Relaxed structures: In0.1875Ga0.8125As0.625Sb0.375/In0.0625Al0.9375As on InP(001)

Each layer is strained to the substrate's lattice, and an alloy is one quasirandom cell.

A superlattice of the two layers (Al22As41Ga19In7Sb7), relaxed in r2SCAN:
96
Lattice="8.3226 0 0 0 8.3226 0 0 0 34.2474" pbc="T T T"
Ga 4.168 4.18 0.825
Ga 8.313 4.158 0.85
In 4.174 8.296 0.816
In 8.306 0.002 0.86
As 2.108 4.169 2.206
As 6.209 4.168 2.253
As 2.098 8.304 2.382
As 6.219 8.307 2.44
Ga 2.166 2.118 3.618
Ga 6.134 2.124 3.695
Ga 2.099 6.192 3.675
Ga 6.216 6.189 3.743
As 0.035 6.135 5.042
As 4.112 2.093 5.128
Sb 0.025 2.167 5.104
As 4.121 6.225 5.124
Ga 4.077 4.166 6.515
Ga 4.083 8.314 6.528
Ga 0.11 4.276 6.619
In 0.097 8.194 6.637
As 2.126 4.197 8.032
Sb 6.223 4.205 8.036
As 2.218 8.287 8.151
Sb 6.13 8.285 8.173
Ga 2.115 2.121 9.429
Ga 2.196 6.195 9.537
Ga 6.243 2.133 9.601
Ga 6.113 6.188 9.721
Sb 0.057 2.155 11.081
Sb 4.13 2.175 11.097
As 4.108 6.137 11.101
Sb 0.035 6.174 11.087
Ga 4.132 4.26 12.666
In 4.134 8.218 12.673
In 0.022 0.003 12.812
Ga 0.026 4.169 12.762
As 2.129 4.195 14.133
As 6.192 4.194 14.081
As 2.128 8.292 14.339
As 6.192 8.292 14.287
Ga 2.212 2.132 15.541
Ga 6.105 2.132 15.508
Ga 2.105 6.188 15.644
Ga 6.213 6.188 15.609
Sb 8.312 2.2 16.915
As 4.168 2.109 17.048
As 8.312 6.121 16.956
As 4.168 6.218 17.053
Al 4.164 8.319 18.415
Al 4.164 4.171 18.452
Al 8.315 4.254 18.528
In 8.315 8.249 18.461
As 2.097 4.182 19.856
As 6.22 4.182 19.867
As 2.189 8.316 19.903
As 6.129 8.316 19.913
Al 2.093 2.094 21.227
Al 6.225 2.093 21.234
Al 2.112 6.241 21.254
Al 6.206 6.241 21.261
As 4.158 2.093 22.612
As 8.322 2.081 22.584
As 4.157 6.239 22.648
As 8.321 6.249 22.588
Al 4.158 0.01 23.983
Al 8.321 0.004 23.967
Al 4.158 4.158 23.98
Al 8.321 4.164 23.963
As 2.075 0.004 25.345
As 6.242 0.004 25.345
As 2.087 4.16 25.331
As 6.231 4.161 25.331
Al 2.092 2.089 26.703
Al 6.225 2.089 26.705
Al 2.093 6.236 26.701
Al 6.224 6.236 26.702
As 8.321 2.163 28.015
As 8.321 6.16 28.017
As 4.157 2.068 28.104
As 4.157 6.255 28.103
Al 0 4.158 29.448
In -0.001 0.003 29.51
Al 4.157 0 29.515
Al 4.157 4.162 29.458
As 2.074 4.158 30.822
As 6.244 4.157 30.811
As 2.174 0.002 30.995
As 6.144 0.001 30.986
Al 6.237 6.184 32.246
Al 2.093 2.136 32.273
Al 6.226 2.136 32.259
Al 2.081 6.185 32.26
As 4.167 2.189 33.627
As 8.313 2.176 33.61
As 4.167 6.124 33.585
As 8.313 6.146 33.611
